Relaxed structures from a DFT study of the Σ25 (534)[11-2] symmetric tilt grain boundary in rock-salt TiN

They can include metastable forms and reference structures, such as a clean host or a free molecule. Learned potentials proposed many of the starting structures, and made any amorphous part.

One form of the boundary (80 N and 80 Ti atoms), relaxed in r2SCAN:
160
Lattice="5.1833 0 0 1.7278 12.2173 0 0 0 24.6544" pbc="T T T"
N 1.28 2.218 0.144
Ti 4.747 8.333 0.164
N 3.873 0.754 0.427
Ti 2.168 6.871 0.451
Ti 4.739 5.381 0.748
N 3.024 11.502 0.733
Ti 2.149 3.908 1.026
N 5.616 10.032 1.049
Ti 4.76 2.444 1.363
N 3.007 8.562 1.354
N 5.599 7.117 1.635
Ti 2.167 1.005 1.659
N 3.021 5.639 1.934
Ti 6.465 11.76 1.902
N 5.621 4.16 2.245
Ti 3.842 10.266 2.215
N 3.032 2.694 2.551
Ti 1.294 8.813 2.582
N 0.413 1.248 2.843
Ti 3.893 7.367 2.903
Ti 1.297 5.918 3.092
N 4.751 12.002 3.115
Ti 3.826 4.393 3.409
N 2.159 10.514 3.413
Ti 1.336 2.925 3.768
N 4.768 9.041 3.785
Ti 3.906 1.525 4.141
N 2.147 7.61 4.097
Ti 1.267 0.032 4.281
N 4.751 6.142 4.29
Ti 5.534 10.802 4.497
N 2.164 4.629 4.568
N 4.765 3.113 5.02
Ti 3.175 9.179 5.042
N 2.182 1.727 5.373
Ti 5.594 7.716 5.358
N 4.744 0.217 5.465
Ti 5.596 4.841 5.533
Ti 3.005 6.274 5.46
N 3.879 11.007 5.563
N 3.937 7.945 6.704
Ti 3.039 0.309 6.754
Ti 0.479 1.824 6.758
Ti 3.162 3.195 6.775
N 3.944 5.047 6.766
N 1.307 6.422 6.764
Ti 2.23 11.162 6.77
N 1.364 9.453 7.315
N 3.885 10.99 7.933
N 4.759 0.212 8.046
Ti 5.589 4.842 8.004
Ti 3.013 6.248 8.08
N 2.192 1.712 8.152
Ti 5.676 7.854 8.155
N 4.772 3.099 8.502
Ti 3.079 9.21 8.512
N 2.172 4.612 8.947
Ti 5.581 10.681 8.878
Ti 1.303 0.012 9.234
N 4.745 6.121 9.242
Ti 3.931 1.479 9.378
N 2.158 7.552 9.465
Ti 1.346 2.904 9.738
N 4.768 8.994 9.756
Ti 3.819 4.352 10.125
N 2.175 10.472 10.078
Ti 1.289 5.872 10.447
N 4.767 11.959 10.385
Ti 3.909 7.32 10.643
N 0.429 1.213 10.669
Ti 1.314 8.767 10.942
N 3.033 2.647 10.965
N 5.625 4.127 11.279
Ti 3.889 10.23 11.29
N 3.026 5.609 11.592
Ti 6.466 11.708 11.586
Ti 2.165 0.981 11.856
N 5.605 7.082 11.901
Ti 4.771 2.419 12.139
N 3.022 8.534 12.171
Ti 2.164 3.884 12.491
N 5.631 10 12.471
Ti 4.743 5.347 12.778
N 3.038 11.464 12.755
N 3.887 0.715 13.06
Ti 2.172 6.836 13.075
N 1.295 2.185 13.376
Ti 4.762 8.309 13.353
N 3.904 3.655 13.681
Ti 2.151 9.773 13.69
N 1.312 5.1 13.962
Ti 4.744 11.213 13.986
Ti 0.446 0.457 14.229
N 3.891 6.578 14.261
Ti 3.069 1.951 14.542
N 1.29 8.057 14.572
Ti 5.617 3.405 14.909
N 3.879 9.524 14.879
Ti 3.018 4.85 15.23
N 6.498 10.969 15.17
N 2.161 0.216 15.443
Ti 5.614 6.299 15.419
N 4.752 1.703 15.74
Ti 3.085 7.824 15.736
N 2.143 3.177 16.112
Ti 5.576 9.292 16.096
N 4.764 4.608 16.424
Ti 3.005 10.692 16.468
N 2.16 6.075 16.617
Ti 5.644 12.185 16.609
Ti 1.377 1.415 16.824
N 4.747 7.588 16.895
N 2.146 9.104 17.347
Ti 3.736 3.038 17.369
Ti 1.317 4.501 17.685
N 4.729 10.49 17.7
Ti 3.906 5.943 17.787
N 2.167 12 17.792
N 3.033 1.211 17.89
Ti 1.315 7.377 17.861
N 2.974 4.272 19.031
Ti 4.681 1.056 19.097
N 5.604 5.796 19.092
N 2.967 7.17 19.093
Ti 3.749 9.023 19.102
Ti 6.433 10.393 19.085
Ti 3.872 11.909 19.081
N 5.547 2.764 19.642
N 3.026 1.227 20.26
Ti 1.322 7.376 20.331
Ti 3.898 5.97 20.407
N 2.152 12.005 20.373
Ti 1.236 4.363 20.482
N 4.72 10.506 20.479
Ti 3.833 3.007 20.839
N 2.139 9.119 20.829
Ti 1.33 1.536 21.205
N 4.739 7.605 21.274
N 2.166 6.097 21.57
Ti 5.608 12.206 21.562
Ti 2.98 10.739 21.705
N 4.753 4.665 21.792
N 2.143 3.223 22.083
Ti 5.566 9.314 22.066
N 4.737 1.745 22.406
Ti 3.092 7.865 22.452
N 2.144 0.258 22.712
Ti 5.622 6.345 22.774
Ti 3.002 4.897 22.97
N 6.482 11.004 22.996
Ti 5.597 3.45 23.269
N 3.878 9.57 23.292
Ti 3.022 1.987 23.618
N 1.287 8.09 23.606
Ti 0.445 0.51 23.913
N 3.885 6.608 23.919
N 1.306 5.135 24.228
Ti 4.746 11.237 24.183
N 3.889 3.684 24.498
Ti 2.14 9.799 24.466

One form of the boundary (80 N and 80 Ti atoms), relaxed in r2SCAN:
160
Lattice="5.1833 0 0 1.7278 12.2173 0 0 0 24.73" pbc="T T T"
N 4.752 2.423 0.161
Ti 3.054 8.518 0.152
N 2.16 0.961 0.44
Ti 5.616 7.087 0.442
Ti 3.008 5.595 0.739
N 6.49 11.711 0.739
Ti 5.617 4.125 1.038
N 3.9 10.233 1.034
N 1.295 8.76 1.345
Ti 3.039 2.653 1.389
N 3.878 7.315 1.629
Ti 0.464 1.219 1.692
N 1.305 5.845 1.931
Ti 4.768 11.96 1.908
N 3.897 4.364 2.247
Ti 2.11 10.457 2.187
N 1.314 2.892 2.579
Ti 4.742 9.003 2.577
N 3.888 1.452 2.87
Ti 2.19 7.547 2.893
N 1.297 0.017 3.087
Ti 4.764 6.148 3.091
N 5.669 10.685 3.438
Ti 2.121 4.581 3.464
Ti 4.802 3.118 3.813
N 3.021 9.221 3.78
N 5.608 7.788 4.13
Ti 2.222 1.758 4.185
Ti 4.764 0.198 4.278
N 3.017 6.336 4.28
Ti 3.866 10.976 4.346
N 5.606 4.902 4.4
N 3.09 3.366 5.017
Ti 1.379 9.486 4.975
N 3.039 0.321 5.581
N 0.481 1.846 5.634
Ti 3.949 5.078 5.562
Ti 1.279 6.47 5.59
Ti 3.944 7.945 5.597
N 2.232 11.177 5.582
N 5.598 4.909 6.775
Ti 3.876 10.939 6.833
Ti 4.724 0.139 6.896
N 3.002 6.354 6.869
Ti 2.137 1.603 7.001
N 5.604 7.8 7.035
Ti 4.907 3.073 7.282
N 3.095 9.242 7.439
Ti 2.071 4.705 7.841
N 5.606 10.762 7.836
N 1.294 0.032 8.066
Ti 4.704 6.132 8.068
N 3.874 1.502 8.247
Ti 2.184 7.663 8.212
N 1.307 2.935 8.556
Ti 4.833 9.008 8.556
N 3.879 4.404 8.938
Ti 2.113 10.501 8.958
N 1.292 5.895 9.232
Ti 4.744 12.026 9.29
Ti 0.426 1.263 9.446
N 3.869 7.359 9.516
Ti 3.014 2.717 9.769
N 1.312 8.804 9.823
Ti 5.573 4.156 10.128
N 3.899 10.277 10.137
N 6.478 11.753 10.434
Ti 3.009 5.65 10.452
N 2.139 1.014 10.725
Ti 5.623 7.114 10.697
N 4.73 2.454 11
Ti 3.039 8.563 11.008
N 2.154 3.925 11.294
Ti 5.607 10.023 11.341
N 4.752 5.397 11.616
Ti 3 11.505 11.633
Ti 3.892 0.76 11.913
N 2.152 6.867 11.928
Ti 1.295 2.227 12.181
N 4.742 8.33 12.22
Ti 3.857 3.699 12.517
N 2.159 9.795 12.526
Ti 1.295 5.131 12.807
N 4.751 11.256 12.805
N 0.421 0.506 13.104
Ti 3.903 6.622 13.104
N 3.011 1.984 13.399
Ti 1.294 8.092 13.403
N 5.616 3.457 13.71
Ti 3.872 9.564 13.754
N 3.033 4.902 13.994
Ti 6.447 10.998 14.057
Ti 2.143 0.258 14.273
N 5.606 6.372 14.296
Ti 4.801 1.76 14.552
N 3.014 7.853 14.612
Ti 2.169 3.214 14.942
N 5.597 9.325 14.944
N 3.023 10.765 15.235
Ti 4.721 4.671 15.258
Ti 2.147 6.069 15.456
N 5.614 12.2 15.452
N 1.243 1.532 15.803
Ti 4.79 7.637 15.829
N 3.89 2.997 16.145
Ti 2.11 9.099 16.178
N 1.303 4.429 16.495
N 3.894 5.881 16.645
Ti 4.69 10.459 16.55
Ti 2.147 12.019 16.643
Ti 3.045 1.242 16.711
N 1.305 7.316 16.765
Ti 5.532 2.731 17.34
N 3.821 8.851 17.382
N 4.679 1.041 17.947
Ti 2.962 7.14 17.927
N 3.872 11.897 17.946
Ti 2.967 4.272 17.962
Ti 5.632 5.748 17.955
N 6.43 10.371 17.999
N 1.313 7.309 19.14
Ti 3.035 1.278 19.198
N 3.91 5.864 19.234
Ti 2.187 12.079 19.261
N 1.307 4.418 19.4
Ti 4.774 10.614 19.366
Ti 2.004 9.144 19.647
N 3.816 2.976 19.804
N 1.305 1.455 20.201
Ti 4.841 7.513 20.206
Ti 2.207 6.086 20.433
N 5.617 12.185 20.431
Ti 4.728 4.554 20.577
N 3.037 10.716 20.612
Ti 2.078 3.21 20.921
N 5.604 9.282 20.921
Ti 4.799 1.716 21.323
N 3.032 7.814 21.303
N 5.619 6.322 21.597
Ti 2.168 0.192 21.655
Ti 6.485 10.954 21.811
N 3.042 4.858 21.881
Ti 3.898 9.501 22.134
N 5.599 3.413 22.188
N 3.013 1.941 22.502
Ti 1.338 8.062 22.493
N 0.433 0.464 22.799
Ti 3.902 6.568 22.817
Ti 1.288 5.103 23.062
N 4.772 11.203 23.09
Ti 3.872 3.654 23.373
N 2.181 9.764 23.365
Ti 1.304 2.194 23.706
N 4.757 8.292 23.659
Ti 3.911 0.713 23.998
N 2.159 6.821 23.981
N 4.759 5.35 24.293
Ti 3.019 11.458 24.278
Ti 5.616 9.99 24.546
N 2.169 3.888 24.585

One form of the boundary (80 N and 80 Ti atoms), relaxed in r2SCAN:
160
Lattice="5.1833 0 0 1.7278 12.2173 0 0 0 24.7583" pbc="T T T"
N 0.874 4.657 0.03
N 3.448 3.206 0.346
Ti 1.736 9.264 0.266
N 0.847 1.736 0.621
Ti 4.311 7.836 0.564
N 3.443 0.284 0.877
Ti 1.727 6.364 0.912
N 2.597 11.017 1.143
Ti 4.342 4.887 1.227
N 5.192 9.522 1.439
Ti 1.714 3.422 1.566
N 2.6 8.051 1.751
Ti 4.325 1.982 1.885
Ti 1.721 0.537 2.124
N 5.188 6.592 2.099
Ti 6.024 11.276 2.262
N 2.6 5.121 2.43
Ti 3.399 9.752 2.587
N 5.195 3.66 2.779
Ti 6.107 8.257 2.977
N 2.584 2.216 3.089
N 5.173 0.776 3.317
Ti 3.474 6.912 3.29
N 4.32 11.538 3.468
Ti 0.827 5.353 3.696
N 1.741 9.996 3.744
Ti 3.455 3.957 3.913
N 4.333 8.49 4.187
Ti 0.949 2.508 4.408
N 1.736 7.106 4.543
Ti 3.469 0.958 4.561
Ti 2.577 11.653 4.593
N 4.306 5.667 4.654
Ti 5.159 10.222 4.665
N 1.799 4.142 5.133
N 1.743 1.065 5.884
Ti 2.675 5.795 5.866
Ti 5.186 7.184 5.892
Ti 2.694 8.622 5.906
N 3.525 10.429 5.88
N 6.055 11.758 5.886
N 4.375 2.505 6.124
N 4.31 5.62 7.119
Ti 5.162 10.205 7.103
Ti 3.449 0.941 7.223
N 1.726 7.066 7.236
Ti 2.577 11.603 7.167
Ti 0.84 2.28 7.392
N 4.322 8.465 7.575
Ti 3.625 3.791 7.714
N 1.744 9.957 8.016
Ti 0.802 5.398 8.224
N 4.316 11.49 8.315
N 5.184 0.733 8.479
Ti 3.455 6.859 8.462
N 2.589 2.21 8.661
Ti 6.091 8.246 8.799
N 5.206 3.638 8.96
Ti 3.391 9.722 9.185
N 2.59 5.105 9.352
Ti 6.038 11.249 9.507
Ti 1.751 0.502 9.661
N 5.183 6.568 9.673
Ti 4.323 1.989 9.883
N 2.592 8.018 10.022
Ti 1.721 3.404 10.183
N 5.193 9.508 10.332
Ti 4.289 4.863 10.528
N 2.601 10.984 10.63
N 3.447 0.256 10.898
Ti 1.72 6.348 10.884
N 0.854 1.713 11.147
Ti 4.33 7.783 11.187
N 3.439 3.164 11.423
Ti 1.74 9.24 11.517
N 0.86 4.632 11.74
Ti 4.299 10.717 11.839
N 3.45 6.092 12.081
Ti 6.905 12.2 12.067
Ti 2.602 1.459 12.332
N 6.037 7.56 12.409
Ti 5.176 2.953 12.645
N 3.463 9.012 12.725
Ti 2.6 4.381 12.944
N 6.064 10.481 13.001
Ti 5.184 5.853 13.291
N 3.468 11.933 13.256
N 4.314 1.201 13.522
Ti 2.569 7.33 13.606
N 1.719 2.695 13.818
Ti 5.197 8.795 13.945
N 4.311 4.167 14.13
Ti 2.586 10.236 14.264
N 1.723 5.625 14.478
Ti 5.19 11.68 14.504
Ti 0.887 0.942 14.641
N 4.312 7.096 14.809
Ti 3.512 2.465 14.966
N 1.716 8.557 15.158
Ti 0.804 3.96 15.356
N 4.327 10.001 15.468
Ti 3.437 5.305 15.669
N 1.739 11.442 15.696
N 2.591 0.679 15.847
N 5.171 2.222 16.124
Ti 6.084 6.864 16.075
Ti 3.456 8.261 16.292
N 2.578 3.727 16.566
Ti 5.962 9.71 16.787
N 5.175 5.111 16.922
Ti 3.442 11.259 16.94
Ti 4.335 0.564 16.972
Ti 1.752 1.996 17.044
N 2.605 6.551 17.033
N 5.112 8.075 17.512
Ti 4.236 6.422 18.245
N 0.856 0.459 18.265
N 3.386 1.788 18.259
Ti 4.217 3.595 18.285
Ti 1.725 5.033 18.271
N 5.169 11.153 18.263
N 2.537 9.713 18.503
Ti 4.334 0.614 19.546
Ti 1.749 2.012 19.482
N 2.601 6.598 19.498
N 5.185 5.151 19.615
Ti 3.462 11.276 19.602
Ti 6.071 9.937 19.771
N 2.589 3.752 19.954
Ti 3.286 8.426 20.094
N 5.167 2.26 20.395
Ti 6.109 6.819 20.603
N 2.595 0.727 20.694
Ti 3.456 5.358 20.841
N 1.727 11.484 20.858
N 4.322 10.007 21.04
Ti 0.82 3.971 21.178
N 1.705 8.579 21.339
Ti 3.52 2.495 21.564
N 4.321 7.112 21.732
Ti 0.873 0.969 21.886
Ti 5.16 11.715 22.041
N 1.728 5.65 22.052
Ti 2.589 10.228 22.262
N 4.319 4.199 22.401
Ti 5.19 8.813 22.562
N 1.718 2.709 22.712
Ti 2.623 7.354 22.907
N 4.31 1.233 23.009
Ti 5.191 5.869 23.263
N 3.464 11.962 23.277
N 6.057 10.504 23.526
Ti 2.581 4.435 23.566
N 3.472 9.053 23.802
Ti 5.171 2.977 23.896
N 6.051 7.585 24.119
Ti 2.613 1.5 24.218
Ti 0.006 0.017 24.446
N 3.461 6.125 24.46
Ti 4.309 10.759 24.711

The cleaved cell (80 N and 80 Ti atoms, net moment 3 μB), relaxed in r2SCAN:
160
Lattice="5.1833 0 0 1.7278 12.2173 0 0 0 37.6544" pbc="T T F"
Ti 2.215 11.126 6.483
N 1.378 6.437 6.683
Ti 0.55 1.882 7.046
N 1.359 9.546 7.125
N 3.807 10.92 7.429
Ti 5.74 4.922 7.511
N 4.809 0.211 7.645
Ti 2.931 6.325 7.8
Ti 5.757 7.833 7.831
N 2.099 1.672 8.055
N 4.823 3.135 8.231
Ti 3.015 9.287 8.377
Ti 5.508 10.756 8.503
N 2.149 4.668 8.618
N 4.756 6.065 8.842
Ti 3.058 12.182 8.957
Ti 3.859 1.445 9.075
N 2.142 7.542 9.157
N 4.769 9.005 9.447
Ti 1.352 2.933 9.532
Ti 3.901 4.307 9.701
N 2.157 10.461 9.796
Ti 1.253 5.879 10.109
N 4.765 11.943 10.07
Ti 3.9 7.283 10.347
N 0.42 1.193 10.38
Ti 1.279 8.756 10.628
N 3.043 2.656 10.67
N 5.603 4.133 10.97
Ti 3.898 10.234 10.999
N 3.026 5.593 11.266
Ti 6.452 11.692 11.263
Ti 2.178 0.958 11.53
N 5.604 7.067 11.596
Ti 4.74 2.413 11.844
N 3.017 8.517 11.858
Ti 2.148 3.904 12.168
N 5.623 9.989 12.173
Ti 4.745 5.333 12.461
N 3.028 11.458 12.455
N 3.891 0.701 12.753
Ti 2.159 6.836 12.793
Ti 4.753 8.294 13.044
N 1.297 2.18 13.06
N 3.902 3.646 13.369
Ti 2.151 9.751 13.386
N 1.306 5.093 13.651
Ti 4.743 11.215 13.696
Ti 0.44 0.451 13.928
N 3.883 6.57 13.947
Ti 3.067 1.943 14.239
N 1.283 8.049 14.27
Ti 5.628 3.402 14.614
N 3.879 9.512 14.57
Ti 3.014 4.84 14.908
N 6.502 10.958 14.861
N 2.157 0.206 15.135
Ti 5.605 6.29 15.106
N 4.747 1.697 15.433
Ti 3.082 7.816 15.441
N 2.139 3.169 15.806
Ti 5.575 9.276 15.78
N 4.761 4.603 16.113
Ti 3.003 10.681 16.16
N 2.159 6.062 16.311
Ti 5.636 12.164 16.308
Ti 1.376 1.4 16.51
N 4.744 7.577 16.592
Ti 3.736 3.019 17.032
N 2.145 9.094 17.041
Ti 1.319 4.49 17.385
N 4.729 10.481 17.393
Ti 3.906 5.923 17.483
N 2.168 11.99 17.487
N 3.035 1.202 17.583
Ti 1.314 7.367 17.555
N 2.977 4.272 18.72
Ti 4.682 1.051 18.787
N 5.605 5.784 18.789
N 2.967 7.162 18.786
Ti 3.751 9.014 18.794
Ti 6.436 10.388 18.784
Ti 3.875 11.902 18.779
N 5.555 2.755 19.336
N 3.03 1.219 19.953
Ti 1.324 7.369 20.029
Ti 3.899 5.958 20.092
N 2.155 11.999 20.067
Ti 1.243 4.349 20.179
N 4.723 10.499 20.174
N 2.142 9.113 20.523
Ti 3.844 2.988 20.552
Ti 1.33 1.53 20.894
N 4.743 7.597 20.968
N 2.173 6.092 21.263
Ti 5.618 12.203 21.258
Ti 2.986 10.731 21.398
N 4.76 4.66 21.488
N 2.144 3.22 21.777
Ti 5.568 9.315 21.756
N 4.736 1.741 22.098
Ti 3.099 7.852 22.156
N 2.152 0.251 22.412
Ti 5.631 6.329 22.464
Ti 3.004 4.897 22.669
N 6.486 10.994 22.69
Ti 5.603 3.433 22.975
N 3.881 9.567 22.98
Ti 3.015 1.986 23.289
N 1.288 8.086 23.307
Ti 0.438 0.509 23.598
N 3.88 6.606 23.612
N 1.303 5.129 23.925
Ti 4.755 11.219 23.89
N 3.893 3.678 24.196
Ti 2.153 9.803 24.159
N 1.29 2.211 24.493
Ti 4.737 8.324 24.492
N 3.879 0.751 24.782
Ti 2.152 6.866 24.82
Ti 4.74 5.416 25.077
N 3.026 11.492 25.081
Ti 2.153 3.909 25.376
N 5.617 10.029 25.398
Ti 4.768 2.456 25.716
N 3.021 8.565 25.7
Ti 2.143 0.982 25.982
N 5.611 7.098 26.012
N 3.011 5.65 26.271
Ti 6.504 11.764 26.283
N 5.614 4.178 26.589
Ti 3.847 10.269 26.602
N 3.011 2.707 26.874
Ti 1.291 8.825 26.888
N 0.446 1.226 27.174
Ti 3.869 7.349 27.245
Ti 1.329 5.852 27.515
N 4.754 11.973 27.456
Ti 3.839 4.452 27.747
N 2.167 10.515 27.804
Ti 1.305 2.876 28.144
N 4.74 9.049 28.108
Ti 3.936 1.519 28.324
N 2.163 7.59 28.43
Ti 1.18 0.045 28.743
N 4.743 6.131 28.701
Ti 5.598 10.809 28.864
N 2.154 4.638 29.012
N 4.729 3.23 29.237
Ti 3.16 9.331 29.4
Ti 5.55 7.826 29.537
N 2.209 1.696 29.607
N 4.668 0.217 29.824
Ti 5.508 4.884 30.054
Ti 3.13 6.412 30.065
N 3.95 11.07 30.108
Ti 3.134 3.488 30.334
N 3.958 8.048 30.597
Ti 3.062 0.424 30.761
N 3.949 4.989 31.171

The cleaved cell (80 N and 80 Ti atoms, net moment 2.7 μB), relaxed in r2SCAN:
160
Lattice="5.1833 0 0 1.7278 12.2173 0 0 0 37.6544" pbc="T T F"
N 3.839 4.903 6.604
Ti 2.152 11.112 6.748
N 1.257 6.521 6.889
N 6.528 9.545 7.349
Ti 3.135 3.366 7.564
Ti 5.456 5.022 7.601
N 3.787 10.93 7.623
Ti 2.905 6.184 7.742
N 4.816 0.1 7.918
Ti 5.774 7.842 8.13
N 2.237 1.737 8.25
N 4.739 3.179 8.54
Ti 2.981 9.302 8.614
Ti 5.448 10.709 8.733
N 2.149 4.603 8.774
Ti 1.402 0.144 9.025
N 4.723 6.098 9.058
Ti 3.994 1.336 9.295
N 2.151 7.536 9.361
Ti 1.24 2.912 9.672
N 4.758 8.994 9.663
N 2.167 10.434 10.024
Ti 3.867 4.38 10.077
Ti 1.31 5.833 10.275
N 4.764 11.943 10.257
Ti 3.875 7.339 10.547
N 0.457 1.195 10.566
N 3.031 2.673 10.901
Ti 1.25 8.75 10.886
N 5.624 4.142 11.198
Ti 3.922 10.236 11.183
Ti 6.494 11.706 11.44
N 3.016 5.612 11.501
Ti 2.178 0.959 11.724
N 5.603 7.056 11.786
Ti 4.786 2.418 12.058
N 3.02 8.52 12.071
Ti 2.134 3.886 12.414
N 5.624 9.997 12.386
Ti 4.74 5.346 12.666
N 3.038 11.462 12.667
N 3.902 0.696 12.951
Ti 2.166 6.816 12.985
N 1.305 2.169 13.276
Ti 4.754 8.293 13.293
N 3.904 3.645 13.578
Ti 2.163 9.751 13.571
N 1.304 5.094 13.87
Ti 4.752 11.198 13.902
Ti 0.446 0.467 14.143
N 3.889 6.569 14.165
Ti 3.062 1.939 14.439
N 1.295 8.048 14.479
Ti 5.627 3.404 14.823
N 3.882 9.516 14.786
Ti 3.028 4.847 15.132
N 6.507 10.958 15.065
N 2.167 0.205 15.34
Ti 5.618 6.279 15.322
N 4.747 1.7 15.645
Ti 3.086 7.826 15.646
N 2.148 3.168 16.015
Ti 5.577 9.282 16.003
N 4.774 4.603 16.328
Ti 3.008 10.682 16.356
N 2.164 6.061 16.526
Ti 5.643 12.173 16.52
Ti 1.383 1.399 16.725
N 4.75 7.572 16.801
Ti 3.762 2.998 17.214
N 2.151 9.098 17.255
Ti 1.324 4.477 17.605
N 4.735 10.483 17.602
Ti 3.905 5.917 17.696
N 2.173 11.99 17.694
N 3.037 1.2 17.798
Ti 1.324 7.369 17.764
Ti 4.689 1.053 18.999
N 2.983 4.272 18.951
N 5.611 5.783 18.998
N 2.974 7.162 18.997
Ti 3.756 9.013 19.005
Ti 6.443 10.386 18.987
Ti 3.88 11.902 18.986
N 5.561 2.757 19.553
N 3.038 1.22 20.166
Ti 1.327 7.367 20.237
Ti 3.906 5.96 20.305
N 2.163 12.001 20.273
Ti 1.25 4.355 20.389
N 4.73 10.5 20.382
Ti 3.838 3.003 20.743
N 2.147 9.113 20.735
Ti 1.341 1.529 21.111
N 4.747 7.602 21.177
N 2.177 6.092 21.474
Ti 5.628 12.202 21.472
Ti 2.994 10.734 21.605
N 4.762 4.661 21.7
N 2.152 3.222 21.986
Ti 5.575 9.315 21.967
N 4.746 1.742 22.308
Ti 3.104 7.853 22.358
N 2.153 0.254 22.62
Ti 5.631 6.34 22.676
Ti 3.009 4.896 22.882
N 6.492 10.994 22.903
Ti 5.612 3.433 23.181
N 3.89 9.563 23.197
Ti 3.026 1.983 23.508
N 1.293 8.089 23.512
Ti 0.438 0.505 23.817
N 3.889 6.607 23.824
N 1.314 5.129 24.135
Ti 4.751 11.239 24.094
N 3.9 3.677 24.407
Ti 2.151 9.801 24.362
N 1.296 2.217 24.713
Ti 4.754 8.321 24.728
N 3.891 0.749 24.995
Ti 2.165 6.872 25.008
Ti 4.749 5.396 25.288
N 3.035 11.494 25.301
Ti 2.172 3.927 25.597
N 5.622 10.031 25.613
Ti 4.771 2.455 25.928
N 3.021 8.571 25.908
Ti 2.184 0.985 26.19
N 5.615 7.118 26.198
N 3.025 5.631 26.508
Ti 6.499 11.747 26.478
N 5.623 4.172 26.8
Ti 3.871 10.264 26.816
N 3.043 2.717 27.071
Ti 1.323 8.826 27.139
N 0.429 1.234 27.389
Ti 3.889 7.329 27.416
Ti 1.265 5.894 27.657
N 4.754 11.987 27.685
N 2.172 10.491 28.018
Ti 3.865 4.396 28.071
Ti 1.382 2.918 28.305
N 4.753 9.054 28.33
Ti 3.857 1.552 28.6
N 2.157 7.612 28.623
N 4.745 6.101 28.933
Ti 2.911 12.201 28.88
Ti 5.612 10.865 29.12
N 2.162 4.683 29.206
N 4.82 3.196 29.505
Ti 3.171 9.358 29.612
N 2.125 1.669 29.812
Ti 5.493 7.792 29.79
Ti 2.985 6.511 29.988
N 4.696 0.286 30.11
Ti 5.733 4.837 30.189
N 3.957 11.048 30.338
Ti 0.417 1.917 30.797
N 3.895 7.99 30.81
Ti 2.958 0.417 31.051
